Relaxed structures from a DFT study of these cases:
- an O vacancy with added NH near the interface of amorphous HfO2 on amorphous In2O3
- an O vacancy near the interface of amorphous HfO2 on amorphous In2O3

They can include metastable forms and reference structures, such as a clean host or a free molecule. Learned potentials proposed many of the starting structures, and made any amorphous part.

A periodic cell (HHf40In52NO157, charge +2), relaxed in r2SCAN:
251
Lattice="11 0 0 0 11 0 0 0 26.2338" pbc="T T T"
O 10.911 9.501 0.033
Hf 5.389 5.48 0.154
O 9.533 7.192 0.296
Hf 7.75 8.212 0.251
O 5.846 9.501 0.267
O 10.969 4.582 0.455
In 9.832 0.227 0.62
O 1.11 0.856 0.555
O 3.802 6.534 0.594
In 1.736 5.748 0.734
O 7.733 0.882 0.754
O 2.738 3.718 0.992
O 2.809 9.707 1.129
In 5.737 0.377 1.4
In 0.791 2.898 1.384
In 4.355 8.352 1.462
O 3.803 1.316 1.61
O 8.691 9.403 1.728
O 9.943 1.964 1.872
O 6.594 7.492 1.881
In 7.97 2.822 1.99
O 5.559 4.685 1.964
In 10.685 8.402 1.956
O 1.445 7.331 2.181
In 2.148 0.182 2.452
O 6.117 2.074 2.654
In 4.219 3.13 2.705
O 8.363 4.718 2.839
O 1.087 4.815 2.909
O 0.217 10.244 3.135
O 1.395 1.986 3.288
In 6.661 5.864 3.28
O 5.611 10.196 3.258
O 4.202 7.586 3.434
In 7.403 9.039 3.356
In 10.186 5.328 3.583
O 9.934 7.445 3.741
In 2.373 6.502 3.846
In 10.325 1.393 3.89
O 8.284 1.952 4.081
O 3.54 4.544 4.24
O 2.678 10.615 4.52
In 6.361 0.939 4.552
O 7.14 7.412 4.65
O 4.343 2.02 4.667
O 10.464 3.423 4.731
In 1.613 3.617 4.671
In 4.211 9.136 4.855
O 7.859 10.326 4.945
In 0.835 9.652 5.106
O 6.476 4.837 5.18
O 2.255 8.086 5.385
In 8.355 3.497 5.528
O 1.314 5.599 5.607
O 10.659 0.471 5.721
O 9.231 5.46 5.668
In 9.087 7.505 5.698
In 4.84 3.702 5.86
In 3.197 0.912 6.151
O 6.701 2.349 6.228
O 5.096 10.751 6.211
O 1.792 2.56 6.491
In 6.237 6.502 6.477
O 10.424 8.896 6.518
O 4.695 7.975 6.598
In 8.957 10.495 6.669
In 10.77 4.894 7.017
In 2.669 6.714 7.039
O 7.635 7.95 7.233
O 4.485 5.353 7.276
O 9.604 3.076 7.411
In 0.265 1.535 7.534
O 4.204 2.384 7.516
O 1.871 10.87 7.592
In 5.976 1.281 7.836
In 5.735 9.283 7.907
O 1.612 4.985 8.134
O 7.397 10.684 8.098
O 10.149 6.515 8.243
O 10.112 0.026 8.433
O 7.367 5.219 8.374
In 2.814 3.431 8.633
In 0.36 9.171 8.603
O 1.767 7.641 8.665
O 4.695 10.871 9.036
In 8.304 7.099 9.089
O 5.893 7.554 9.232
In 8.479 3.498 9.269
In 5.516 5.389 9.334
O 1.391 2.053 9.403
O 6.668 2.29 9.512
In 2.651 0.246 9.592
In 0.673 5.987 9.717
O 9.537 8.79 9.742
O 10.307 4.345 9.912
In 8.616 10.828 9.993
O 3.927 4.383 10.087
O 1.414 9.847 10.459
O 9.24 1.851 10.645
In 5.589 0.967 10.833
O 6.676 10.131 10.87
In 0.203 2.849 11.065
O 3.583 1.228 11.236
In 5.781 8.224 11.212
O 7.781 4.421 11.254
O 3.826 7.252 11.346
O 7.806 7.3 11.266
N 6.361 4.903 11.384
O 1.555 4.664 11.484
O 0.485 7.108 11.468
H 5.851 4.063 11.666
In 9.69 8.269 11.832
In 2.093 8.46 11.847
In 3.509 5.27 11.995
O 9.04 10.3 12.046
In 8.257 2.662 12.435
O 6.674 1.321 12.538
O 0.901 1.602 12.738
O 10.149 3.703 12.852
In 7.657 5.931 12.943
In 2.984 2.163 13.019
In 0.194 5.489 12.983
O 4.408 3.657 13.077
O 5.888 8.76 13.214
In 7.216 10.385 13.238
O 0.222 9.014 13.307
O 9.487 6.81 13.421
In 10.433 10.94 13.422
O 3.166 8.961 13.535
O 9.238 1.593 14.011
O 3.881 6.022 14.089
O 7.243 3.713 14.164
O 1.543 3.965 14.199
O 3.647 0.958 14.556
Hf 0.112 2.641 14.609
O 6.401 6.243 14.555
Hf 4.621 8.018 14.72
O 8.811 9.41 14.651
Hf 5.323 4.333 14.828
O 0.724 6.431 14.78
In 2.267 10.355 14.787
O 6.902 0.39 15.148
O 0.534 0.528 15.138
Hf 10.451 8.068 15.153
Hf 2.384 5.518 15.537
Hf 7.942 2.249 15.606
O 9.685 3.659 15.647
O 1.224 8.812 15.741
O 3.561 3.856 15.899
O 6.25 8.512 15.857
O 3.897 9.724 16.053
Hf 4.92 0.596 16.186
O 5.9 2.634 16.189
O 9.143 6.533 16.218
O 3.387 7.164 16.306
Hf 7.133 6.878 16.525
Hf 8.078 10.095 16.497
O 9.139 0.863 16.573
O 0.889 2.447 16.585
O 5.719 5.342 16.704
O 10.039 9.356 16.904
Hf 9.385 4.753 17.296
Hf 0.105 0.754 17.402
O 1.744 5.059 17.383
Hf 2.311 8.505 17.408
O 8.042 3.236 17.471
O 6.258 10.748 17.487
O 3.656 1.161 17.599
Hf 2.563 3.108 17.65
O 7.828 8.373 17.792
O 1.532 10.386 17.882
Hf 6.252 3.989 18.022
O 0.677 7.485 18.142
O 7.647 5.621 18.272
O 4.404 3.434 18.529
O 10.607 4.456 18.783
Hf 9.937 8.617 18.842
O 8.49 10.381 18.805
O 1.502 1.66 18.932
O 10.092 1.544 19.031
Hf 6.573 9.67 19.131
O 3.194 9.018 19.221
Hf 2.93 0.131 19.382
Hf 1.216 5.822 19.391
O 5.84 7.824 19.412
O 2.131 3.876 19.626
O 3.159 6.263 19.59
O 9.065 7.187 19.913
O 4.97 10.719 19.901
Hf 0.239 2.918 20.13
O 6.122 4.471 20.089
Hf 7.142 6.399 20.267
O 10.508 9.887 20.268
Hf 8.947 0.586 20.423
Hf 4.088 3.643 20.505
O 7.206 1.776 20.575
Hf 4.04 7.643 20.568
O 0.519 7.409 20.679
O 3.661 1.682 20.781
O 7.195 10.211 21.053
O 0.301 4.9 21.184
O 1.945 10.712 21.205
O 9.584 2.474 21.328
O 8.441 5.115 21.3
Hf 5.632 0.752 21.538
O 5.496 6.649 21.607
Hf 7.468 3.458 21.821
Hf 0.861 9.076 21.767
Hf 9.899 6.52 21.86
O 1.084 2.441 21.986
O 3.205 4.705 21.952
O 7.823 7.573 22.006
O 5.379 2.835 22.133
O 2.791 7.997 22.107
O 9.328 0.104 22.367
O 10.023 8.511 22.667
O 4.265 10.884 22.718
Hf 2.485 1.039 22.813
Hf 8.055 9.543 22.891
Hf 1.316 4.422 23.026
O 6.503 4.741 23.222
Hf 10.241 1.753 23.278
O 0.561 6.403 23.277
O 6.782 0.283 23.491
O 8.22 2.711 23.481
Hf 6.616 6.743 23.473
Hf 4.453 4.362 23.559
O 6.202 8.775 23.689
O 0.826 0.547 23.804
O 2.988 2.8 23.796
O 9.077 6.286 23.926
O 1.179 8.982 23.86
O 10.755 3.626 24.019
Hf 2.659 7.278 24.085
O 4.679 6.345 24.174
O 2.54 5.211 24.448
Hf 5.055 10.279 24.535
Hf 10.481 7.857 24.719
O 8.612 9.044 24.825
O 3.16 0.414 24.851
O 3.553 8.892 24.946
O 9.368 1.079 25.009
Hf 7.444 1.746 25.088
In 9.41 4.729 25.331
O 4.967 3.799 25.45
O 5.501 1.102 25.575
O 6.885 6.574 25.589
O 1.281 7.32 25.64
Hf 1.809 10.087 25.567
In 3.528 2.221 25.874
O 7.879 3.534 26.135

A periodic cell (HHf40In52NO157), relaxed in r2SCAN:
251
Lattice="11 0 0 0 11 0 0 0 26.2338" pbc="T T T"
O 10.894 9.494 0.011
Hf 7.72 8.146 0.214
O 5.847 9.49 0.236
Hf 5.507 5.535 0.288
O 9.527 7.165 0.277
O 10.969 4.578 0.414
O 3.83 6.509 0.524
In 9.841 0.234 0.636
O 1.07 0.849 0.556
O 7.738 0.863 0.738
In 1.769 5.716 0.656
O 2.71 3.7 0.984
O 2.795 9.707 1.113
In 5.724 0.371 1.37
In 0.759 2.909 1.394
In 4.324 8.331 1.442
O 3.778 1.302 1.581
O 6.439 7.236 1.623
O 8.661 9.344 1.67
O 9.903 1.991 1.884
In 10.714 8.361 1.913
In 7.931 2.884 2.02
O 5.547 4.651 2.065
O 1.503 7.303 2.107
In 2.122 0.178 2.451
O 6.096 2.05 2.615
In 4.181 3.106 2.686
O 1.016 4.797 2.884
O 8.243 4.764 2.967
O 0.185 10.229 3.07
O 5.584 10.183 3.182
O 1.364 1.986 3.278
In 7.452 9.223 3.324
In 6.486 5.966 3.415
O 4.232 7.535 3.417
In 10.136 5.352 3.574
O 10.052 7.471 3.746
In 2.338 6.487 3.82
In 10.278 1.45 3.916
O 8.243 2.049 4.073
O 3.481 4.561 4.162
O 7.173 7.594 4.465
O 2.654 10.612 4.509
In 6.309 1.006 4.556
O 4.325 2.061 4.631
In 1.575 3.624 4.657
O 10.435 3.451 4.755
In 4.197 9.096 4.846
O 7.876 10.498 4.895
In 0.782 9.639 5.053
O 2.209 8.083 5.308
O 6.394 5.072 5.385
In 8.294 3.615 5.501
O 9.222 5.51 5.63
O 1.289 5.602 5.59
In 8.97 7.541 5.629
O 10.694 0.502 5.704
In 4.763 3.806 5.806
O 5.079 10.736 6.095
In 3.209 0.909 6.164
O 6.679 2.456 6.184
O 1.8 2.565 6.453
O 10.354 8.93 6.472
In 8.949 10.574 6.641
O 4.587 8.016 6.652
In 10.748 4.947 6.976
In 2.602 6.771 7.03
In 6.011 6.462 7.065
O 7.597 7.963 7.127
O 4.183 5.307 7.251
O 4.215 2.444 7.401
O 9.607 3.154 7.452
In 0.326 1.576 7.575
O 1.897 10.873 7.643
In 5.686 9.479 7.848
In 6.036 1.533 7.895
O 7.388 10.867 8.039
O 1.524 5.008 8.177
O 9.995 6.453 8.266
O 10.062 0.132 8.382
In 2.876 3.524 8.559
O 7.226 5.26 8.594
O 1.623 7.71 8.611
In 0.318 9.321 8.569
O 4.763 0.166 8.942
In 8.194 7.252 9.083
O 6.004 7.812 9.073
In 8.603 3.59 9.332
O 1.446 2.114 9.385
O 6.64 2.562 9.605
In 2.722 0.064 9.712
In 0.567 6.09 9.677
O 9.498 8.873 9.675
In 8.613 10.87 9.988
O 10.296 4.447 10.127
O 4.035 3.991 10.18
In 5.922 4.752 10.153
O 0.976 10.13 10.492
O 9.257 1.886 10.648
O 3.617 9.223 10.617
O 6.697 10.213 10.828
In 5.548 1.013 10.869
In 0.272 2.843 11.045
In 5.501 8.406 11.048
O 7.903 7.332 11.238
O 3.555 1.175 11.339
O 7.597 4.393 11.429
O 0.56 7.185 11.449
O 1.575 4.695 11.47
N 5.125 6.308 11.495
In 9.728 8.316 11.77
In 1.973 8.759 11.761
In 3.507 5.075 11.986
O 9.026 10.306 12.059
H 5.497 6.292 12.446
O 6.689 1.302 12.548
In 8.243 2.684 12.457
O 0.905 1.61 12.728
In 7.809 5.947 12.811
O 10.188 3.721 12.906
In 0.246 5.513 12.943
In 3.002 2.132 13.085
O 4.491 3.567 13.127
O 5.791 8.794 13.18
In 7.184 10.339 13.192
In 10.492 0.016 13.3
O 0.234 9.08 13.31
O 9.591 6.848 13.398
O 3.068 8.786 13.552
O 9.262 1.586 14.013
O 1.637 3.894 14.172
O 3.965 5.966 14.164
O 7.252 3.57 14.264
O 6.577 6.131 14.46
O 3.644 0.883 14.583
Hf 0.128 2.644 14.602
Hf 4.592 7.999 14.691
O 8.759 9.272 14.677
Hf 5.384 4.28 14.821
O 0.775 6.384 14.772
In 2.251 10.289 14.764
O 6.915 0.345 15.149
O 0.547 0.516 15.111
Hf 10.458 8.034 15.125
Hf 2.432 5.479 15.537
Hf 7.952 2.187 15.632
O 9.715 3.618 15.684
O 6.216 8.426 15.845
O 1.219 8.777 15.751
O 3.598 3.808 15.929
O 3.88 9.681 16.052
Hf 4.933 0.558 16.188
O 9.214 6.498 16.216
O 5.907 2.565 16.264
O 3.381 7.128 16.334
Hf 7.179 6.835 16.442
Hf 8.099 10.041 16.471
O 9.167 0.802 16.581
O 0.924 2.422 16.586
O 5.759 5.325 16.664
O 10.065 9.338 16.899
Hf 9.405 4.724 17.301
Hf 0.125 0.73 17.377
O 1.765 5.023 17.388
Hf 2.326 8.484 17.394
O 8.06 3.203 17.498
O 6.261 10.679 17.471
O 3.684 1.128 17.62
Hf 2.589 3.087 17.654
O 7.853 8.333 17.758
O 1.542 10.371 17.885
Hf 6.262 3.963 18
O 0.694 7.457 18.138
O 7.659 5.604 18.241
O 4.421 3.422 18.55
O 10.627 4.428 18.79
Hf 9.959 8.595 18.819
O 8.503 10.345 18.812
O 1.525 1.644 18.94
O 10.116 1.518 19.026
Hf 6.592 9.643 19.121
O 3.207 9.01 19.212
Hf 2.946 0.119 19.376
Hf 1.233 5.8 19.378
O 5.855 7.809 19.387
O 2.152 3.86 19.642
O 3.173 6.246 19.579
O 9.09 7.157 19.892
O 4.99 10.7 19.902
Hf 0.262 2.896 20.125
O 6.159 4.442 20.077
Hf 7.168 6.375 20.218
O 10.525 9.869 20.255
Hf 8.968 0.566 20.415
Hf 4.114 3.637 20.524
Hf 4.051 7.635 20.539
O 7.229 1.765 20.581
O 0.537 7.394 20.659
O 3.684 1.673 20.782
O 7.209 10.207 21.05
O 0.311 4.885 21.182
O 1.954 10.713 21.211
O 9.606 2.456 21.327
O 8.455 5.104 21.291
Hf 5.652 0.743 21.533
O 5.508 6.615 21.533
Hf 0.875 9.065 21.746
Hf 7.476 3.453 21.821
Hf 9.925 6.504 21.84
O 1.109 2.434 21.987
O 3.226 4.699 21.971
O 7.829 7.568 21.979
O 5.4 2.82 22.14
O 2.81 8.016 22.076
O 9.349 0.092 22.365
O 10.035 8.498 22.644
O 4.278 10.893 22.72
Hf 2.502 1.038 22.814
Hf 8.066 9.532 22.876
Hf 1.343 4.421 23.019
O 6.495 4.745 23.201
O 0.643 6.421 23.225
Hf 10.258 1.751 23.276
Hf 6.554 6.763 23.395
O 6.806 0.286 23.499
O 8.242 2.734 23.495
Hf 4.468 4.38 23.608
O 6.183 8.795 23.634
O 0.843 0.557 23.817
O 3.014 2.802 23.802
O 1.176 8.998 23.837
O 9.188 6.262 23.891
O 10.779 3.622 24.002
O 4.625 6.402 24.036
Hf 2.652 7.28 24.05
O 2.534 5.206 24.481
Hf 5.055 10.279 24.534
Hf 10.484 7.848 24.696
O 8.594 8.996 24.796
O 3.167 0.422 24.858
O 3.54 8.904 24.924
O 9.386 1.079 25.009
Hf 7.461 1.74 25.093
In 9.408 4.716 25.303
O 6.927 6.531 25.44
O 4.981 3.881 25.512
Hf 1.797 10.097 25.549
O 5.504 1.128 25.557
O 1.275 7.326 25.617
In 3.551 2.247 25.868
O 7.876 3.547 26.155

A periodic cell (HHf40In52NO157, charge +4), relaxed in r2SCAN:
251
Lattice="11 0 0 0 11 0 0 0 26.2338" pbc="T T T"
O 9.51 7.158 0.249
Hf 7.707 8.145 0.179
Hf 5.598 5.445 0.275
O 5.812 9.47 0.253
O 10.941 4.584 0.424
In 1.799 5.669 0.487
O 3.896 6.4 0.505
In 9.796 0.23 0.617
O 1.032 0.827 0.56
O 7.691 0.896 0.736
O 2.683 3.666 0.975
O 2.751 9.657 1.105
In 4.274 8.265 1.319
In 5.688 0.337 1.37
In 0.727 2.889 1.371
O 3.748 1.265 1.578
O 6.498 7.189 1.606
O 8.65 9.361 1.633
In 10.724 8.313 1.833
O 9.874 1.989 1.892
In 7.884 2.84 1.991
O 1.492 7.193 2.031
O 5.584 4.573 2.058
In 2.095 0.136 2.428
O 6.069 1.999 2.65
In 4.177 3.058 2.652
O 0.962 4.707 2.91
O 8.175 4.653 3.144
O 0.184 10.153 3.052
O 5.575 10.164 3.244
O 1.318 1.92 3.285
O 4.28 7.434 3.346
In 7.438 9.175 3.261
In 6.307 6.002 3.399
In 10.109 5.337 3.528
In 2.36 6.393 3.713
O 10.011 7.446 3.685
In 10.265 1.421 3.914
O 8.232 1.936 4.067
O 3.497 4.485 4.131
In 6.324 0.92 4.544
O 7.073 7.59 4.462
O 2.666 10.524 4.494
O 4.311 1.963 4.649
In 1.583 3.557 4.606
In 4.23 9.016 4.781
O 10.406 3.417 4.889
O 7.861 10.364 4.928
In 0.771 9.529 4.983
In 8.142 3.683 5.248
O 2.246 8.007 5.219
O 6.314 5.012 5.341
O 1.322 5.555 5.544
In 8.895 7.543 5.523
O 10.7 0.438 5.693
O 9.181 5.517 5.653
In 4.752 3.659 5.799
In 3.181 0.842 6.099
O 6.67 2.411 6.198
O 5.096 10.686 6.189
O 1.863 2.565 6.429
O 10.339 8.841 6.469
O 4.599 7.87 6.631
In 8.976 10.536 6.622
In 10.777 4.807 6.801
In 2.601 6.698 6.912
In 6.011 6.289 7.04
O 7.561 7.823 7.125
O 4.141 5.157 7.216
In 0.316 1.585 7.481
O 4.206 2.293 7.543
O 1.847 10.871 7.575
O 9.834 3.119 7.682
In 6.007 1.278 7.813
In 5.723 9.287 7.799
O 7.421 10.701 8.079
O 1.476 4.997 8.158
O 10.11 0.081 8.402
In 2.944 3.642 8.487
O 7.198 5.092 8.549
O 9.828 5.973 8.459
O 1.579 7.673 8.465
In 0.378 9.339 8.484
In 8.22 7.182 9.031
O 4.668 10.803 9.021
O 6.075 7.721 9.169
O 1.52 2.157 9.306
In 8.993 4.018 9.375
In 2.659 0.329 9.518
In 0.592 6.164 9.602
O 6.461 2.119 9.681
O 9.599 8.734 9.711
In 6.02 4.125 9.954
In 8.677 10.885 9.968
O 4.073 4.517 10.098
O 1.298 10.003 10.367
O 9.343 1.95 10.598
O 10.584 4.571 10.61
O 3.476 7.891 10.649
In 5.406 0.697 10.85
O 6.811 10.168 10.91
In 0.396 2.693 11.006
N 4.225 7.101 11.204
In 6.19 8.176 11.184
O 3.47 1.136 11.334
O 7.621 4.276 11.288
O 7.974 7.059 11.272
O 0.722 7.035 11.488
O 1.886 4.105 11.844
In 9.72 8.237 11.804
In 1.806 8.796 11.93
O 9.057 10.312 12.037
In 3.617 5.168 12.087
In 8.336 2.591 12.366
O 6.576 1.26 12.544
O 0.757 1.649 12.81
In 0.359 5.399 12.9
In 2.87 2.33 13.035
In 8.159 5.523 13.01
O 4.591 3.585 13.055
O 5.827 8.758 13.134
H 6.098 1.798 13.199
O 9.848 3.996 13.152
O 0.198 9.072 13.266
In 7.265 10.252 13.326
O 9.662 6.898 13.425
O 3.139 9.063 13.43
In 10.354 10.941 13.54
O 9.194 1.601 14.017
O 7.173 3.402 14.123
O 4.023 6.061 14.076
O 1.481 3.957 14.354
O 3.644 1.063 14.52
O 6.78 5.968 14.471
O 8.85 9.413 14.65
Hf 0.028 2.679 14.709
O 0.874 6.475 14.676
Hf 4.524 8.139 14.723
Hf 5.42 4.312 14.821
In 2.274 10.471 14.793
O 6.893 0.377 15.112
O 0.516 0.565 15.183
Hf 10.512 7.99 15.162
Hf 2.449 5.526 15.56
Hf 7.925 2.231 15.692
O 6.24 8.427 15.705
O 1.255 8.867 15.678
O 9.576 3.623 15.754
O 3.6 3.864 15.868
O 3.927 9.781 15.959
Hf 4.913 0.661 16.184
O 5.89 2.633 16.236
O 9.242 6.517 16.226
O 3.386 7.225 16.276
Hf 7.182 6.85 16.414
Hf 8.1 10.085 16.516
O 9.145 0.846 16.579
O 0.828 2.472 16.633
O 5.716 5.39 16.642
O 10.063 9.363 16.904
Hf 0.092 0.751 17.445
Hf 9.335 4.754 17.374
O 1.761 5.072 17.363
Hf 2.262 8.518 17.403
O 6.244 10.737 17.434
O 3.628 1.181 17.575
O 7.98 3.223 17.574
Hf 2.544 3.116 17.657
O 7.807 8.371 17.699
O 1.541 10.401 17.863
Hf 6.202 4.037 18.021
O 0.663 7.475 18.066
O 7.615 5.66 18.227
O 4.373 3.452 18.531
O 10.613 4.468 18.788
Hf 9.946 8.62 18.839
O 8.475 10.373 18.786
O 1.491 1.671 18.937
O 10.069 1.568 19.037
Hf 6.55 9.692 19.114
O 3.205 9.057 19.159
Hf 2.926 0.156 19.387
Hf 1.207 5.831 19.375
O 5.83 7.859 19.356
O 3.137 6.299 19.522
O 2.116 3.895 19.62
O 9.024 7.212 19.878
O 4.966 10.756 19.877
Hf 0.225 2.929 20.143
O 6.101 4.493 20.067
Hf 7.12 6.424 20.23
O 10.507 9.93 20.227
Hf 8.917 0.609 20.422
Hf 4.077 3.668 20.52
Hf 4.018 7.679 20.499
O 7.192 1.806 20.584
O 0.469 7.446 20.578
O 3.652 1.706 20.769
O 7.18 10.239 21.032
O 0.282 4.916 21.169
O 1.927 10.744 21.185
O 9.566 2.489 21.339
O 8.425 5.13 21.251
Hf 5.617 0.786 21.535
O 5.457 6.669 21.497
Hf 0.84 9.099 21.718
Hf 7.448 3.492 21.825
Hf 9.886 6.526 21.823
O 1.078 2.464 21.978
O 3.184 4.731 21.959
O 7.786 7.582 21.981
O 2.76 8.065 22.012
O 5.36 2.857 22.133
O 9.31 0.122 22.358
O 10 8.522 22.608
O 4.241 10.916 22.706
Hf 2.457 1.059 22.811
Hf 8.038 9.556 22.865
Hf 1.308 4.439 23.009
O 6.45 4.791 23.171
O 0.653 6.469 23.167
Hf 10.216 1.778 23.286
Hf 6.465 6.81 23.372
O 6.767 0.335 23.488
O 8.202 2.795 23.515
Hf 4.432 4.393 23.591
O 6.154 8.839 23.626
O 0.797 0.588 23.809
O 2.977 2.821 23.789
O 1.15 9.038 23.796
O 9.219 6.272 23.872
O 10.755 3.647 24.003
O 4.548 6.428 23.957
Hf 2.613 7.31 23.981
O 2.48 5.225 24.499
Hf 5.011 10.303 24.513
Hf 10.463 7.868 24.656
O 3.121 0.423 24.846
O 8.579 9.013 24.773
O 3.516 8.9 24.914
O 9.33 1.119 25.014
Hf 7.404 1.77 25.078
In 9.381 4.736 25.301
O 6.901 6.551 25.39
O 4.969 3.854 25.476
Hf 1.761 10.085 25.534
O 5.462 1.117 25.567
O 1.267 7.374 25.581
In 3.52 2.235 25.848
O 7.79 3.626 26.178
O 10.858 9.497 26.217

A periodic cell (HHf40In52NO157, charge +3, net moment 1 μB), relaxed in r2SCAN:
251
Lattice="11 0 0 0 11 0 0 0 26.2338" pbc="T T T"
O 10.931 9.531 0.042
Hf 5.362 5.546 0.129
Hf 7.753 8.261 0.242
O 9.541 7.234 0.311
O 5.867 9.544 0.261
O 10.985 4.624 0.435
In 9.847 0.257 0.633
O 1.119 0.895 0.556
O 3.804 6.608 0.649
O 7.737 0.923 0.767
In 1.739 5.797 0.772
O 2.746 3.769 0.988
O 2.837 9.746 1.139
In 5.733 0.435 1.387
In 0.791 2.941 1.372
In 4.396 8.418 1.54
O 3.805 1.372 1.597
O 8.709 9.444 1.719
O 9.949 2.006 1.876
O 5.59 4.741 1.935
O 6.592 7.562 1.889
In 7.976 2.862 1.978
In 10.686 8.434 1.97
O 1.461 7.385 2.217
In 2.154 0.226 2.447
O 6.112 2.138 2.661
In 4.218 3.218 2.655
O 8.392 4.741 2.868
O 1.079 4.84 2.886
O 0.214 10.281 3.125
In 6.708 5.919 3.236
O 5.598 10.248 3.215
O 1.384 2.024 3.289
In 7.407 9.126 3.334
O 4.248 7.684 3.538
In 10.214 5.376 3.604
O 9.984 7.487 3.797
In 10.332 1.453 3.896
In 2.413 6.576 3.865
O 8.292 2.006 4.08
O 3.533 4.675 4.195
In 6.333 1.011 4.523
O 2.646 10.66 4.518
O 4.229 2.17 4.601
In 1.657 3.661 4.635
O 7.199 7.494 4.618
O 10.501 3.471 4.795
In 4.224 9.265 4.941
O 7.839 10.401 4.914
In 0.82 9.661 5.084
O 6.444 4.958 5.151
O 2.276 8.137 5.437
In 8.31 3.554 5.495
O 1.292 5.641 5.591
O 10.653 0.479 5.706
O 9.203 5.461 5.668
In 4.833 3.788 5.799
In 9.089 7.495 5.755
In 3.165 1.012 6.101
O 5.08 10.983 6.076
O 6.66 2.449 6.206
In 6.106 6.717 6.293
O 1.754 2.632 6.516
O 10.414 8.912 6.528
In 8.95 10.522 6.617
O 4.741 8.229 6.75
In 10.766 4.814 6.944
In 2.552 6.744 7.049
O 4.425 5.498 7.136
O 7.615 7.825 7.312
O 9.605 2.999 7.41
In 0.244 1.495 7.523
O 4.226 2.504 7.489
O 1.861 10.947 7.555
In 5.921 1.252 7.749
O 7.397 10.694 8.011
O 1.552 4.983 8.138
O 10.135 6.455 8.188
In 5.871 9.192 8.276
O 7.382 4.973 8.494
O 10.087 10.968 8.451
In 2.709 3.379 8.57
In 0.265 9.113 8.622
O 1.718 7.639 8.713
O 4.597 10.87 8.942
In 5.421 5.274 9.06
In 8.295 6.865 9.129
In 8.468 3.294 9.224
O 5.944 7.286 9.331
O 1.305 2.055 9.425
O 6.696 2.035 9.546
In 2.562 0.237 9.564
In 0.6 5.962 9.708
O 9.468 8.666 9.773
O 3.878 4.364 9.978
O 10.152 4.365 9.972
In 8.564 10.707 9.957
O 6.588 9.753 10.424
O 1.335 9.847 10.459
O 9.243 1.76 10.687
In 5.526 0.623 10.756
In 0.128 2.907 11.074
H 5.681 3.537 11.148
O 3.559 1.129 11.229
N 6.161 4.442 11.197
In 5.91 7.894 11.336
O 7.464 4.195 11.393
O 7.897 6.945 11.383
O 3.821 7.207 11.405
O 1.558 4.604 11.47
O 0.51 7.079 11.466
In 2.086 8.468 11.825
In 3.553 5.223 11.919
In 9.671 8.189 11.86
O 8.924 10.206 12.065
O 6.616 0.931 12.446
In 8.118 2.353 12.411
O 0.829 1.722 12.726
O 9.877 3.963 12.856
In 2.981 2.128 12.976
In 0.343 5.504 13.024
O 4.366 3.66 13.059
In 8.194 5.457 13.095
O 5.841 8.716 13.205
O 0.219 9.06 13.286
In 10.473 10.979 13.291
O 9.658 6.867 13.526
O 3.123 9.038 13.507
In 7.248 10.193 13.461
O 9.269 1.581 13.989
O 7.18 3.441 14.065
O 1.486 3.992 14.229
O 4.054 6.034 14.171
O 6.808 5.96 14.523
O 3.64 0.999 14.564
Hf 0.084 2.651 14.676
Hf 5.367 4.324 14.807
O 0.891 6.516 14.766
Hf 4.499 8.089 14.751
O 8.794 9.33 14.772
In 2.248 10.406 14.806
O 0.514 0.548 15.088
O 6.934 0.406 15.194
Hf 10.511 8.066 15.182
O 9.63 3.691 15.645
Hf 2.462 5.521 15.577
Hf 7.943 2.258 15.651
O 6.177 8.399 15.791
O 1.249 8.86 15.772
O 3.582 3.832 15.882
O 3.9 9.764 16.035
Hf 4.921 0.629 16.202
O 5.914 2.654 16.221
O 9.285 6.562 16.28
O 3.37 7.201 16.34
Hf 7.196 6.862 16.43
O 9.169 0.917 16.59
O 0.868 2.437 16.588
O 5.715 5.386 16.649
Hf 8.133 10.147 16.582
O 10.127 9.516 16.994
Hf 9.39 4.773 17.339
Hf 0.108 0.715 17.436
O 1.763 5.057 17.386
O 8.029 3.259 17.504
Hf 2.303 8.517 17.465
O 6.24 10.711 17.473
O 3.677 1.189 17.614
Hf 2.564 3.103 17.662
O 7.86 8.388 17.732
O 1.601 10.41 17.897
Hf 6.236 4.043 18.004
O 7.647 5.659 18.233
O 0.677 7.495 18.154
O 4.396 3.481 18.524
O 10.623 4.458 18.799
O 8.463 10.4 18.823
O 1.514 1.67 18.933
Hf 9.953 8.623 18.863
O 10.111 1.53 19.047
Hf 6.559 9.675 19.147
O 3.222 9.032 19.254
Hf 2.951 0.147 19.413
Hf 1.224 5.826 19.415
O 5.851 7.834 19.43
O 2.137 3.884 19.634
O 3.161 6.284 19.583
O 9.061 7.191 19.911
O 4.99 10.757 19.901
Hf 0.253 2.919 20.146
O 6.132 4.496 20.074
Hf 7.148 6.412 20.271
O 10.513 9.898 20.271
Hf 8.941 0.606 20.441
Hf 4.1 3.661 20.51
O 7.214 1.795 20.587
Hf 4.049 7.638 20.593
O 0.517 7.423 20.682
O 3.667 1.704 20.792
O 7.196 10.225 21.064
O 0.314 4.915 21.192
O 1.949 10.727 21.214
O 9.591 2.488 21.332
O 8.451 5.13 21.304
Hf 5.646 0.774 21.556
O 5.506 6.652 21.625
Hf 7.481 3.476 21.831
Hf 0.869 9.089 21.782
O 3.218 4.731 21.947
Hf 9.902 6.538 21.874
O 1.093 2.453 21.994
O 7.832 7.59 22.006
O 5.391 2.862 22.134
O 2.79 8.003 22.116
O 9.339 0.119 22.373
O 10.031 8.528 22.673
O 4.272 10.896 22.719
Hf 2.496 1.056 22.825
Hf 8.062 9.561 22.896
Hf 1.328 4.442 23.036
O 6.519 4.758 23.234
Hf 10.253 1.767 23.289
O 0.554 6.417 23.293
O 6.79 0.304 23.489
O 8.236 2.729 23.485
Hf 6.647 6.758 23.488
Hf 4.466 4.388 23.559
O 6.221 8.79 23.703
O 0.837 0.562 23.812
O 2.993 2.828 23.793
O 9.064 6.313 23.931
O 1.186 9 23.869
O 10.765 3.642 24.019
Hf 2.667 7.304 24.103
O 4.703 6.366 24.209
O 2.56 5.24 24.442
Hf 5.067 10.299 24.543
Hf 10.491 7.886 24.735
O 8.634 9.079 24.828
O 3.171 0.441 24.853
O 3.563 8.921 24.943
O 9.377 1.093 25.017
Hf 7.457 1.771 25.093
In 9.421 4.751 25.324
O 4.965 3.836 25.453
O 5.51 1.139 25.563
O 6.901 6.606 25.607
Hf 1.827 10.111 25.578
O 1.293 7.347 25.656
In 3.53 2.257 25.866
O 7.9 3.554 26.13
